Relaxed surfaces of Li2AgGa2 (R-3m)

Miller indices refer to the conventional cell with roughly a = 4.3 Å, c = 14.0 Å. A slab's termination, or an adsorbate's site, needn't be the most stable one. Unless it was free, the lattice is the bulk crystal's, which may come from another functional.

A (10-11) slab (4 Ag, 8 Ga and 8 Li atoms), relaxed in r2SCAN:
20
Lattice="4.4178 0 0 -2.2089 4.7281 0 0 0 28.3862" pbc="T T F"
Li 2.209 1.047 6.956
Ag 2.209 4.361 7.83
Ga 0 2.273 8.015
Ga 2.209 2.322 9.471
Li 0 4.272 9.812
Li 0 1.451 10.721
Ga 2.209 3.592 11.7
Ag 2.209 0.937 12.265
Ga 0 3.147 13.09
Li 0 0.54 13.858
Li 2.209 2.556 14.528
Ga 0 4.677 15.296
Ag 0 2.159 16.122
Ga 2.209 4.232 16.686
Li 2.209 1.645 17.665
Li 0 3.552 18.575
Ga 0 0.773 18.916
Ga 2.209 0.823 20.371
Ag 2.209 3.463 20.557
Li 0 2.049 21.43

A (01-15) slab (6 Ag, 12 Ga and 12 Li atoms), relaxed in r2SCAN with the first 10 atoms held:
30
Lattice="4.4178 0 0 2.2089 7.8351 0 0 0 25.5786" pbc="T T F"
Ga 2.209 3.173 11.646
Li 2.209 0.047 11.658
Ga 4.418 1.651 11.709
Li 4.418 4.777 11.698
Ag 2.209 6.329 11.678
Ga 4.418 0.059 13.87
Li 2.209 1.663 13.921
Ag 4.418 3.216 13.901
Li 2.209 4.768 13.881
Ga 4.418 6.372 13.932
Li 2.29 2.794 6.5
Li 2.267 6.288 6.968
Ga 4.492 1.476 7.187
Ag 4.526 4.172 7.305
Ga 2.267 0.186 7.363
Ga 4.292 6.133 9.145
Ga 2.076 4.75 9.449
Ag 1.915 1.721 9.474
Li 4.17 3.093 9.542
Li 6.477 7.802 9.454
Li 2.457 6.452 16.036
Li 4.568 1.742 16.124
Ga 4.55 4.795 16.13
Ag 4.712 7.824 16.105
Ga 2.334 3.412 16.434
Ga 2.151 1.524 18.216
Ag 2.101 5.372 18.273
Ga 4.343 0.233 18.391
Li 4.359 3.256 18.611
Li 4.336 6.75 19.079

A (01-12) slab (10 Ag, 20 Ga and 20 Li atoms), relaxed in r2SCAN with the first 24 atoms held:
50
Lattice="5.2187 0 0 0 8.8355 0 0 0 31.0891" pbc="T T F"
Ga 0.48 2.209 11.854
Ga 0.48 6.627 11.854
Ga 4.348 0 12.559
Ga 4.348 4.418 12.559
Li 2.875 2.209 13.196
Li 2.875 6.627 13.196
Ag 1.479 0 13.876
Ag 1.479 4.418 13.876
Li 0.083 2.209 14.555
Li 0.083 6.627 14.555
Ga 3.829 0 15.192
Ga 3.829 4.418 15.192
Ga 2.478 2.209 15.897
Ga 2.478 6.627 15.897
Li 1.005 0 16.534
Li 1.005 4.418 16.534
Ag 4.828 2.209 17.213
Ag 4.828 6.627 17.213
Li 3.432 0 17.893
Li 3.432 4.418 17.893
Ga 1.959 2.209 18.53
Ga 1.959 6.627 18.53
Ga 0.608 0 19.235
Ga 0.608 4.418 19.235
Ag 0.048 0.011 7.74
Li 3.786 2.379 7.658
Li 3.788 6.471 7.667
Ga 2.616 0.006 8.481
Ga 2.242 4.423 8.462
Ga 1.123 2.199 9.148
Ga 1.123 6.647 9.149
Li 4.82 4.422 9.552
Li 4.813 8.831 10.097
Ag 3.434 2.235 10.476
Ag 3.43 6.595 10.485
Li 2.015 0.001 11.196
Li 1.92 4.415 11.2
Li 4.291 2.208 19.893
Li 4.386 6.63 19.89
Ag 2.877 4.449 20.604
Ag 2.873 8.809 20.613
Li 1.494 2.213 20.992
Li 1.486 6.623 21.537
Ga 5.184 0.01 21.941
Ga 5.184 4.397 21.94
Ga 3.69 2.202 22.608
Ga 4.064 6.621 22.627
Ag 1.04 2.198 23.349
Li 2.519 4.573 23.422
Li 2.521 8.665 23.431
